Relaxed crystal structures

Nb6PdPt (Pm-3), relaxed in PBEsol:
{"group": "Pm-3", "cell": {"a": 5.132}, "sites": [["Nb", "6f", 0.2516, 0, 0.5], ["Pd", "1a", 0, 0, 0], ["Pt", "1b", 0.5, 0.5, 0.5]]}

Ti2NbAl5 (I4/mmm), relaxed in r2SCAN:
{"group": "I4/mmm", "cell": {"a": 3.933, "c": 16.417}, "sites": [["Ti", "4e", 0, 0, 0.2445], ["Nb", "2a", 0, 0, 0], ["Al", "2b", 0, 0, 0.5], ["Al", "8g", 0, 0.5, 0.1273]]}

Ti2NbAl5 (P4/mbm), relaxed in r2SCAN:
{"group": "P4/mbm", "cell": {"a": 11.27, "c": 4.02}, "sites": [["Al", "4g", 0.1234, 0.6234, 0], ["Nb", "4g", 0.3822, 0.8822, 0], ["Ti", "8i", 0.1384, 0.1191, 0], ["Al", "2b", 0, 0, 0.5], ["Al", "2c", 0, 0.5, 0.5], ["Al", "4h", 0.2494, 0.7494, 0.5], ["Al", "8j", 0.2443, -0.0089, 0.5]]}
